Relaxed structures: P4/nmm SnO(001) on Cmce Ta3I7(001)

8 cells of SnO(001) on 1 of Ta3I7(001), with [1-10] along [1-10]; the film is strained by −0.4% and −3.9% in the plane and +1.8% along its normal. The learned potential PET-MAD placed the film on the substrate, for up to three pairs of terminations. DFT then relaxed up to 6 Å on each side of the interface, with the rest of the substrate held and the rest of the film rigid, and the same atoms of each slab alone.

The interface (56 I, 80 O, 80 Sn and 24 Ta atoms), relaxed in r2SCAN+rVV10:
240
Lattice="10.5116 0 0 0.3796 10.5048 0 0 0 64" pbc="T T F"
I 1.857 9.152 6.601
I 9.625 6.599 6.792
I 0.45 2.342 6.929
I 8.55 10.258 6.928
Ta 10.327 8.824 8.593
Ta 1.569 0.478 8.692
Ta 9.437 1.113 9.034
I 4.07 9.453 9.698
I 1.393 6.817 9.787
I 2.848 2.674 9.89
I 8.09 7.811 9.948
I 9.53 3.704 10.137
I 6.852 1.134 10.16
Ta 1.444 9.395 10.875
Ta 0.562 1.659 11.291
Ta 9.217 9.992 11.284
I 4.076 6.673 12.908
I 2.313 0.276 12.986
I 10.531 8.203 12.986
I 1.293 4.109 13.108
I 6.738 9.361 13.108
I 5.086 2.951 13.23
I 7.759 5.529 13.23
I 9.142 1.42 13.309
Ta 3.782 4.746 14.934
Ta 6.012 6.897 14.934
Ta 6.51 4.149 15.339
I 1.784 6.363 16.082
I 4.468 8.952 16.082
I 2.645 2.551 16.258
I 8.246 7.953 16.258
I 6.423 1.553 16.434
I 9.107 4.142 16.434
Ta 4.381 6.356 17.177
Ta 4.88 3.608 17.582
Ta 7.109 5.759 17.582
I 1.749 9.085 19.206
I 3.132 4.976 19.285
I 5.805 7.554 19.285
I 4.153 1.143 19.407
I 9.599 6.396 19.407
I 0.36 2.302 19.529
I 8.578 10.228 19.529
I 6.815 3.832 19.608
Ta 1.664 0.506 21.232
Ta 10.325 8.86 21.232
Ta 9.447 1.104 21.637
I 1.357 6.805 22.38
I 4.042 9.394 22.38
I 2.8 2.701 22.556
I 8.091 7.804 22.556
I 6.85 1.11 22.732
I 9.534 3.7 22.732
Ta 1.444 9.401 23.475
Ta 0.566 1.644 23.88
Ta 9.227 9.999 23.88
I 4.076 6.673 25.505
I 2.313 0.276 25.584
I 10.531 8.203 25.584
I 1.293 4.109 25.706
I 6.738 9.361 25.706
I 5.086 2.951 25.828
I 7.759 5.529 25.828
I 9.142 1.42 25.907
Ta 3.773 4.748 27.533
Ta 6.004 6.911 27.522
Ta 6.506 4.149 27.927
I 1.757 6.397 28.633
I 4.46 8.99 28.652
I 2.656 2.575 28.902
I 8.278 7.973 28.925
I 6.443 1.592 29.089
I 9.115 4.221 29.11
Ta 4.339 6.405 29.744
Ta 7 5.783 30.099
Ta 4.886 3.651 30.222
I 5.842 7.651 31.846
I 3.071 5.054 31.862
I 4.211 1.442 32.153
I 6.941 3.985 32.21
Sn 1.681 1.381 35.375
Sn 6.976 1.355 35.378
Sn 4.454 4.007 35.385
Sn 9.712 4 35.438
Sn 1.92 6.632 35.441
Sn 7.204 6.609 35.449
Sn 4.62 9.238 35.385
Sn 9.876 9.233 35.442
O 5.593 0.047 36.523
O 3.068 2.69 36.511
O 8.335 2.674 36.549
O 8.219 0.046 36.646
O 0.329 0.055 36.574
O 2.961 0.065 36.582
O 5.709 2.671 36.601
O 0.572 5.313 36.584
O 3.196 5.322 36.65
O 5.836 5.306 36.58
O 3.278 7.943 36.586
O 5.905 7.93 36.621
O 8.539 7.925 36.626
O 0.443 2.689 36.664
O 8.464 5.291 36.686
O 0.651 7.937 36.664
Sn 4.331 1.37 37.716
Sn 9.587 1.368 37.775
Sn 1.837 3.987 37.768
Sn 7.069 3.968 37.77
Sn 4.555 6.623 37.775
Sn 9.815 6.615 37.812
Sn 2.009 9.27 37.769
Sn 7.236 9.255 37.772
Sn 1.721 1.367 40.273
Sn 6.977 1.367 40.273
Sn 4.444 3.994 40.273
Sn 9.7 3.994 40.273
Sn 1.911 6.62 40.273
Sn 7.167 6.62 40.273
Sn 4.634 9.246 40.273
Sn 9.89 9.246 40.273
O 0.358 0.054 41.417
O 5.614 0.054 41.417
O 3.081 2.68 41.417
O 8.337 2.68 41.417
O 0.548 5.306 41.417
O 5.804 5.306 41.417
O 3.271 7.933 41.417
O 8.527 7.933 41.417
O 2.988 0.055 41.484
O 8.243 0.055 41.484
O 0.455 2.681 41.484
O 5.71 2.681 41.484
O 3.178 5.307 41.484
O 8.433 5.307 41.484
O 0.644 7.933 41.484
O 5.9 7.933 41.484
Sn 4.35 1.369 42.629
Sn 9.605 1.369 42.629
Sn 1.817 3.995 42.629
Sn 7.072 3.995 42.629
Sn 4.54 6.621 42.629
Sn 9.795 6.621 42.629
Sn 2.006 9.247 42.629
Sn 7.262 9.247 42.629
Sn 1.721 1.367 45.129
Sn 6.977 1.367 45.129
Sn 4.444 3.994 45.129
Sn 9.7 3.994 45.129
Sn 1.911 6.62 45.129
Sn 7.167 6.62 45.129
Sn 4.634 9.246 45.129
Sn 9.89 9.246 45.129
O 0.358 0.054 46.273
O 2.988 0.055 46.34
O 5.614 0.054 46.273
O 8.243 0.055 46.34
O 0.455 2.681 46.34
O 3.081 2.68 46.273
O 5.71 2.681 46.34
O 8.337 2.68 46.273
O 0.548 5.306 46.273
O 3.178 5.307 46.34
O 5.804 5.306 46.273
O 8.433 5.307 46.34
O 0.644 7.933 46.34
O 3.271 7.933 46.273
O 5.9 7.933 46.34
O 8.527 7.933 46.273
Sn 4.35 1.369 47.485
Sn 9.605 1.369 47.485
Sn 1.817 3.995 47.485
Sn 7.072 3.995 47.485
Sn 4.54 6.621 47.485
Sn 9.795 6.621 47.485
Sn 2.006 9.247 47.485
Sn 7.262 9.247 47.485
Sn 1.721 1.367 49.985
Sn 6.977 1.367 49.985
Sn 4.444 3.994 49.985
Sn 9.7 3.994 49.985
Sn 1.911 6.62 49.985
Sn 7.167 6.62 49.985
Sn 4.634 9.246 49.985
Sn 9.89 9.246 49.985
O 0.358 0.054 51.129
O 5.614 0.054 51.129
O 3.081 2.68 51.129
O 8.337 2.68 51.129
O 0.548 5.306 51.129
O 5.804 5.306 51.129
O 3.271 7.933 51.129
O 8.527 7.933 51.129
O 2.988 0.055 51.196
O 8.243 0.055 51.196
O 0.455 2.681 51.196
O 5.71 2.681 51.196
O 3.178 5.307 51.196
O 8.433 5.307 51.196
O 0.644 7.933 51.196
O 5.9 7.933 51.196
Sn 4.35 1.369 52.341
Sn 9.605 1.369 52.341
Sn 1.817 3.995 52.341
Sn 7.072 3.995 52.341
Sn 4.54 6.621 52.341
Sn 9.795 6.621 52.341
Sn 2.006 9.247 52.341
Sn 7.262 9.247 52.341
Sn 1.721 1.376 54.952
Sn 6.977 1.376 54.952
Sn 4.444 4.003 54.952
Sn 9.7 4.003 54.952
Sn 1.911 6.629 54.952
Sn 7.167 6.629 54.952
Sn 4.634 9.255 54.952
Sn 9.89 9.255 54.952
O 0.357 0.064 56.093
O 5.613 0.064 56.093
O 3.08 2.69 56.093
O 8.336 2.69 56.093
O 0.547 5.316 56.093
O 5.803 5.316 56.093
O 3.27 7.942 56.093
O 8.526 7.942 56.093
O 2.987 0.064 56.164
O 8.243 0.064 56.164
O 0.454 2.69 56.164
O 5.71 2.69 56.164
O 3.176 5.316 56.164
O 8.432 5.316 56.164
O 0.643 7.942 56.164
O 5.899 7.942 56.164
Sn 4.349 1.378 57.319
Sn 9.605 1.378 57.319
Sn 1.816 4.004 57.319
Sn 7.072 4.004 57.319
Sn 4.539 6.63 57.319
Sn 9.795 6.63 57.319
Sn 2.006 9.257 57.319
Sn 7.262 9.257 57.319

The strained slab of P4/nmm SnO(001) alone (80 O and 80 Sn atoms), relaxed in r2SCAN+rVV10:
160
Lattice="10.5116 0 0 0.3796 10.5048 0 0 0 35.84" pbc="T T F"
Sn 1.719 1.361 6.952
Sn 6.975 1.362 6.952
Sn 4.442 3.988 6.952
Sn 9.698 3.986 6.952
Sn 1.91 6.613 6.951
Sn 7.166 6.615 6.952
Sn 4.633 9.241 6.952
Sn 9.889 9.239 6.952
O 0.358 0.047 8.098
O 5.614 0.05 8.099
O 3.081 2.675 8.097
O 8.336 2.674 8.098
O 0.548 5.3 8.097
O 5.804 5.301 8.097
O 3.271 7.926 8.097
O 8.528 7.926 8.099
O 2.986 0.049 8.172
O 8.241 0.048 8.17
O 0.452 2.673 8.172
O 5.708 2.675 8.171
O 3.176 5.301 8.172
O 8.432 5.3 8.172
O 0.644 7.925 8.172
O 5.899 7.928 8.171
Sn 4.347 1.362 9.315
Sn 9.603 1.36 9.314
Sn 1.814 3.987 9.314
Sn 7.07 3.987 9.314
Sn 4.538 6.614 9.313
Sn 9.794 6.613 9.314
Sn 2.005 9.239 9.314
Sn 7.261 9.24 9.314
Sn 1.72 1.355 11.887
Sn 6.976 1.355 11.887
Sn 4.443 3.981 11.887
Sn 9.699 3.981 11.887
Sn 1.91 6.607 11.887
Sn 7.166 6.607 11.887
Sn 4.633 9.234 11.887
Sn 9.889 9.234 11.887
O 0.358 0.042 13.031
O 5.613 0.042 13.031
O 3.08 2.668 13.031
O 8.336 2.668 13.031
O 0.547 5.294 13.031
O 5.803 5.294 13.031
O 3.27 7.92 13.031
O 8.526 7.92 13.031
O 2.987 0.042 13.098
O 8.243 0.042 13.098
O 0.454 2.668 13.098
O 5.71 2.668 13.098
O 3.177 5.295 13.098
O 8.432 5.295 13.098
O 0.643 7.921 13.098
O 5.899 7.921 13.098
Sn 4.349 1.356 14.243
Sn 9.605 1.356 14.243
Sn 1.816 3.982 14.243
Sn 7.072 3.982 14.243
Sn 4.539 6.609 14.243
Sn 9.794 6.609 14.243
Sn 2.006 9.235 14.243
Sn 7.261 9.235 14.243
Sn 1.72 1.355 16.743
Sn 6.976 1.355 16.743
Sn 4.443 3.981 16.743
Sn 9.699 3.981 16.743
Sn 1.91 6.607 16.743
Sn 7.166 6.607 16.743
Sn 4.633 9.234 16.743
Sn 9.889 9.234 16.743
O 0.358 0.042 17.887
O 5.613 0.042 17.887
O 3.08 2.668 17.887
O 8.336 2.668 17.887
O 0.547 5.294 17.887
O 5.803 5.294 17.887
O 3.27 7.92 17.887
O 8.526 7.92 17.887
O 2.987 0.042 17.954
O 8.243 0.042 17.954
O 0.454 2.668 17.954
O 5.71 2.668 17.954
O 3.177 5.295 17.954
O 8.432 5.295 17.954
O 0.643 7.921 17.954
O 5.899 7.921 17.954
Sn 4.349 1.356 19.099
Sn 9.605 1.356 19.099
Sn 1.816 3.982 19.099
Sn 7.072 3.982 19.099
Sn 4.539 6.609 19.099
Sn 9.794 6.609 19.099
Sn 2.006 9.235 19.099
Sn 7.261 9.235 19.099
Sn 1.72 1.355 21.599
Sn 6.976 1.355 21.599
Sn 4.443 3.981 21.599
Sn 9.699 3.981 21.599
Sn 1.91 6.607 21.599
Sn 7.166 6.607 21.599
Sn 4.633 9.234 21.599
Sn 9.889 9.234 21.599
O 0.358 0.042 22.743
O 5.613 0.042 22.743
O 3.08 2.668 22.743
O 8.336 2.668 22.743
O 0.547 5.294 22.743
O 5.803 5.294 22.743
O 3.27 7.92 22.743
O 8.526 7.92 22.743
O 2.987 0.042 22.81
O 8.243 0.042 22.81
O 0.454 2.668 22.81
O 5.71 2.668 22.81
O 3.177 5.295 22.81
O 8.432 5.295 22.81
O 0.643 7.921 22.81
O 5.899 7.921 22.81
Sn 4.349 1.356 23.955
Sn 9.605 1.356 23.955
Sn 1.816 3.982 23.955
Sn 7.072 3.982 23.955
Sn 4.539 6.609 23.955
Sn 9.794 6.609 23.955
Sn 2.006 9.235 23.955
Sn 7.261 9.235 23.955
Sn 1.72 1.364 26.566
Sn 6.976 1.364 26.566
Sn 4.443 3.99 26.566
Sn 9.699 3.99 26.566
Sn 1.91 6.616 26.566
Sn 7.166 6.616 26.566
Sn 4.633 9.243 26.566
Sn 9.889 9.243 26.566
O 0.356 0.051 27.707
O 5.612 0.051 27.707
O 3.079 2.678 27.707
O 8.335 2.678 27.707
O 0.546 5.304 27.707
O 5.802 5.304 27.707
O 3.269 7.93 27.707
O 8.525 7.93 27.707
O 2.986 0.051 27.778
O 8.242 0.051 27.778
O 0.453 2.677 27.778
O 5.709 2.677 27.778
O 3.176 5.304 27.778
O 8.431 5.304 27.778
O 0.643 7.93 27.778
O 5.899 7.93 27.778
Sn 4.348 1.365 28.933
Sn 9.604 1.365 28.933
Sn 1.815 3.992 28.933
Sn 7.071 3.992 28.933
Sn 4.538 6.618 28.933
Sn 9.794 6.618 28.933
Sn 2.005 9.244 28.933
Sn 7.261 9.244 28.933
